Relaxed structures from a DFT study of the gas-phase ligand exchange TiF4 + Si2H6 → TiHF3 + SiH3SiH2F

They can include metastable forms and fragments. Learned potentials proposed many of the starting structures.

The products' complex (4 F, 6 H, 2 Si and 1 Ti atoms, singlet), relaxed in ωB97X-D3(BJ):
13
pbc="F F F"
Ti 1.262 -0.919 -1.481
F 1.927 0.699 -1.615
F 2.609 -1.983 -1.794
F 0.616 -1.503 0.075
F -0.686 0.285 -1.262
Si -1.59 0.447 0.117
H 0.369 -1.373 -2.812
H -2.392 -0.792 0.22
H -2.476 1.596 -0.183
Si -0.136 0.816 1.908
H 1.204 1.136 1.355
H -0.632 1.974 2.697
H -0.074 -0.384 2.776
